Relaxed crystal structures

Ba3Al2P4 (C2/c), relaxed in r2SCAN+rVV10:
{"group": "C2/c", "cell": {"a": 13.597, "b": 10.475, "c": 6.999, "beta": 94.86}, "sites": [["Ba", "8f", 0.1282, 0.1297, 0.5709], ["Ba", "4e", 0, 0.3994, 0.25], ["Al", "8f", 0.2939, 0.1228, 0.0663], ["P", "8f", 0.1222, 0.1859, 0.0273], ["P", "8f", 0.3312, 0.07, 0.3987]]}

Ba3P14 (P-3m1), relaxed in r2SCAN+rVV10:
{"group": "P-3m1", "cell": {"a": 7.361, "c": 9.77}, "sites": [["Ba", "1a", 0, 0, 0], ["Ba", "2d", "1/3", "2/3", 0.7553], ["P", "2d", "1/3", "2/3", 0.1134], ["P", "6i", 0.1809, 0.3618, 0.2134], ["P", "6i", 0.2316, 0.4632, 0.4229]]}

Ba3P14 (C2/m), relaxed in r2SCAN+rVV10:
{"group": "C2/m", "cell": {"a": 11.105, "b": 6.958, "c": 12.003, "beta": 94.02}, "sites": [["Ba", "2a", 0, 0, 0], ["Ba", "4i", 0.7362, 0.5, 0.3565], ["P", "8j", 0.8016, 0.24, 0.1433], ["P", "4i", 0.6815, 0, 0.1741], ["P", "8j", 0.9513, 0.1697, 0.2594], ["P", "4i", 0.6828, 0, 0.3585], ["P", "4i", 0.8731, 0, 0.3963]]}

Ba3P14 (C2), relaxed in r2SCAN+rVV10:
{"group": "C2", "cell": {"a": 9.739, "b": 9.911, "c": 9.561, "beta": 93.24}, "sites": [["Ba", "2a", 0, 0, 0], ["Ba", "4c", 0.1302, 0.5953, 0.2461], ["P", "4c", 0.3955, 0.3453, 0.2753], ["P", "4c", 0.0638, 0.2729, 0.1781], ["P", "4c", 0.3269, 0.0595, 0.0922], ["P", "4c", 0.2699, 0.2691, 0.0942], ["P", "4c", 0.3291, 0.2012, 0.4255], ["P", "4c", 0.1128, 0.1496, 0.3599], ["P", "4c", 0.2768, 0.0032, 0.3019]]}

Ba3P14 (P-1), relaxed in r2SCAN+rVV10:
{"group": "P-1", "cell": {"a": 6.979, "b": 7.079, "c": 9.601, "alpha": 95.11, "beta": 85.89, "gamma": 111}, "sites": [["Ba", "1a", 0, 0, 0], ["Ba", "2i", 0.6787, 0.4083, 0.2378], ["P", "2i", 0.1892, 0.4273, 0.1653], ["P", "2i", 0.5784, 0.8804, 0.1868], ["P", "2i", 0.0889, 0.85, 0.2806], ["P", "2i", 0.2663, 0.7414, 0.1178], ["P", "2i", 0.257, 0.4767, 0.3833], ["P", "2i", 0.5246, 0.7837, 0.3963], ["P", "2i", 0.2034, 0.7641, 0.4575]]}

BaMg2P2 (Pnma), relaxed in r2SCAN+rVV10:
{"group": "Pnma", "cell": {"a": 10.295, "b": 4.272, "c": 10.959}, "sites": [["Ba", "4c", 0.2525, 0.25, 0.3216], ["Mg", "4c", 0.0453, 0.25, 0.6053], ["Mg", "4c", 0.0938, 0.25, 0.0517], ["P", "4c", 0.4875, 0.25, 0.6638], ["P", "4c", 0.3405, 0.25, 0.0325]]}

BaSiP2 (C2/c), relaxed in r2SCAN+rVV10:
{"group": "C2/c", "cell": {"a": 13.62, "b": 9.137, "c": 6.968, "beta": 104.22}, "sites": [["Ba", "8f", 0.1049, 0.2015, 0.5329], ["Si", "8f", 0.2982, 0.109, 0.0005], ["P", "8f", 0.1362, 0.1587, -0.004], ["P", "8f", 0.3621, -0.0454, 0.2449]]}

Ba3P14 (R32), relaxed in r2SCAN+rVV10:
{"group": "R32", "cell": {"a": 10.705, "c": 13.497}, "sites": [["Ba", "9d", 0.276, 0, 0], ["P", "6c", 0, 0, 0.8633], ["P", "18f", 0.206, 0.1469, 0.7971], ["P", "18f", 0.1377, 0.1017, 0.6452]]}

BaMg5P4 (P2/c), relaxed in r2SCAN+rVV10:
{"group": "P2/c", "cell": {"a": 7.157, "b": 8.512, "c": 7.393, "beta": 89.88}, "sites": [["Ba", "2e", 0, 0.1238, 0.25], ["Mg", "2e", 0, 0.6022, 0.25], ["Mg", "4g", 0.6324, 0.1313, 0.5829], ["Mg", "4g", 0.6304, 0.6218, 0.5863], ["P", "4g", 0.271, 0.1331, 0.5854], ["P", "4g", 0.2507, 0.6129, 0.5807]]}

BaMg5P4 (P21/m), relaxed in r2SCAN+rVV10:
{"group": "P2_1/m", "cell": {"a": 14.94, "b": 4.226, "c": 10.162, "beta": 135.93}, "sites": [["Ba", "2e", 0.1221, 0.25, 0.0063], ["Mg", "2e", 0.3451, 0.75, -0.0246], ["Mg", "2e", 0.3809, 0.75, 0.6863], ["Mg", "2e", 0.6039, 0.25, 0.6219], ["Mg", "2e", 0.839, 0.75, 0.591], ["Mg", "2e", 0.1066, 0.25, 0.6366], ["P", "2e", 0.1934, 0.75, 0.3078], ["P", "2e", 0.4182, 0.25, 0.2466], ["P", "2e", 0.6649, 0.75, 0.2181], ["P", "2e", 0.9257, 0.25, 0.2664]]}
